Relaxed surfaces of La3BSi3Co4I (Imm2)

Miller indices refer to the conventional cell with roughly a = 3.9 Å, b = 3.9 Å, c = 31.3 Å. A slab's termination, or an adsorbate's site, needn't be the most stable one. Unless it was free, the lattice is the bulk crystal's, which may come from another functional.

A (001) slab (2 B, 8 Co, 2 I, 6 La and 6 Si atoms, net moment 0.5 μB), relaxed in r2SCAN with the first 14 atoms held:
24
Lattice="5.4259 0 0 0.0008 5.4259 0 0 0 31.5597" pbc="T T F"
Co 1.357 1.356 13.206
Co 4.07 1.356 13.199
Co 1.357 4.069 13.199
Co 4.07 4.069 13.206
Si 0 0 14.328
Si 2.713 2.713 14.328
La 2.713 0 15.947
La 0 2.713 15.947
B 0 0 17.667
B 2.713 2.713 17.667
Co 1.357 1.356 18.359
Co 4.07 1.356 18.352
Co 1.357 4.069 18.352
Co 4.07 4.069 18.359
I 1.357 1.356 7.931
La 0.028 0.028 10.617
La 2.685 2.685 10.617
Si 5.417 2.722 12.013
Si 2.723 5.417 12.013
Si 2.721 0.007 19.562
Si 5.419 2.706 19.562
La 2.685 2.741 20.954
La 0.029 5.398 20.954
I 1.357 4.069 23.636

A (116) slab (5 B, 20 Co, 5 I, 15 La and 15 Si atoms, net moment 1.1 μB), relaxed in r2SCAN with the first 16 atoms held:
60
Lattice="5.4259 0 0 -0.0011 17.8795 0 0 0 26.8562" pbc="T T F"
Si 2.713 10.729 11.632
B 2.713 16.997 11.789
Si 0.001 0.803 12.651
Si 0 12.789 12.685
La 2.714 2.048 13.288
I 4.07 5.142 13.346
Co 1.356 16.99 13.309
Co 4.069 16.996 13.312
La 2.713 8.247 13.41
Co 1.357 11.172 13.382
Co 4.07 11.166 13.379
La 2.713 14.231 13.422
Si 0 9.494 14.048
B 0 15.762 14.205
Si 2.713 11.554 15.101
Si 2.713 17.447 15.067
Si 5.408 3.043 7.583
Si 0.001 15.431 7.702
I 3.972 8.51 7.844
La 2.673 4.192 8.022
La 2.761 11.622 8.171
La 2.717 16.85 8.338
Co 1.244 1.57 8.699
Co 4.185 1.556 8.702
Co 1.297 13.947 8.66
Co 4.155 13.929 8.661
Si 0.027 12.226 9.278
B 0.003 0.276 9.519
Si 2.721 2.061 10.273
Si 2.727 14.15 10.308
I 1.437 6.408 10.43
La 0.015 3.299 10.776
La 5.405 9.57 10.766
Co 4.047 0.342 10.96
Co 1.384 0.352 10.962
Co 1.403 12.464 11
Co 4.04 12.452 10.989
La 0.007 15.51 11.008
La 0.002 12.959 15.605
Co 1.388 15.729 15.675
Co 4.057 15.736 15.685
Co 1.336 9.971 15.823
Co 4.093 9.978 15.823
La 5.403 0.704 15.955
La 0.007 7.019 15.971
I 1.414 3.874 16.217
B 2.727 14.338 16.448
Si 2.718 8.295 16.457
Si 0.027 15.94 17.448
Si 0.004 10.583 17.561
Co 1.291 14.138 17.823
Co 4.163 14.146 17.827
Co 1.279 8.738 18.119
Co 4.134 8.761 18.119
B 0.01 12.717 18.287
La 2.72 11.633 18.419
La 2.756 16.474 18.506
La 2.664 6.087 18.644
I 3.827 1.74 18.817
Si 5.396 7.185 19.088

A (114) slab (5 B, 20 Co, 5 I, 15 La and 15 Si atoms, net moment 4.7 μB), relaxed in r2SCAN with the first 21 atoms held:
60
Lattice="5.4259 0 0 2.7122 16.8189 0 0 0 28.1869" pbc="T T F"
La 5.426 14.253 12.108
Co 4.07 11.22 12.508
Co 6.783 11.214 12.506
B 2.713 15.88 12.663
La 5.427 8.33 12.956
Si 2.714 0.853 13.274
I 1.357 5.248 13.338
Si 2.714 9.655 13.408
La 5.427 2.177 13.725
Si 5.427 11.845 14.154
Co 4.07 16.098 14.17
Co 6.783 16.092 14.168
La 2.714 13.378 14.676
Co 4.07 10.339 15.074
Co 6.783 10.345 15.076
B 5.427 15.005 15.231
La 2.714 7.454 15.524
Si 2.714 16.797 15.842
I 4.071 4.372 15.906
Si 5.427 8.78 15.975
La 2.714 1.301 16.293
I 1.388 7.974 7.354
La 5.489 10.926 7.562
Si 2.681 2.305 7.935
La 5.372 3.485 8.198
Si 2.752 11.816 8.26
Si 5.43 13.763 9.001
Co 1.464 0.991 9.26
Co 3.951 1.012 9.255
La 2.719 15.185 9.252
Co 6.774 12.242 9.919
Co 4.095 12.251 9.941
I 4.177 6.101 10.199
La 2.702 9.34 10.217
B 5.424 16.647 10.248
Si 5.432 1.732 10.742
Si 5.427 10.617 10.791
La 2.728 3.052 11.044
Si 2.711 12.754 11.61
Co 1.338 0.132 11.66
Co 4.09 0.141 11.659
Si 2.719 11.024 16.707
Co 4.067 15.221 16.692
Co 6.803 15.212 16.683
La 5.432 12.494 17.02
Co 4.121 9.599 17.627
Co 6.747 9.595 17.623
B 2.728 13.987 17.671
Si 5.453 15.719 18.402
Si 2.722 8.17 18.598
La 5.437 7.042 18.991
Co 4.154 14.014 19.049
Co 6.729 14.006 19.048
I 1.17 2.903 19.054
La 2.76 16.582 19.202
Si 5.437 10.447 19.271
B 5.439 12.669 19.68
La 2.725 11.545 19.998
Co 4.056 8.946 20.231
Co 6.815 8.946 20.229
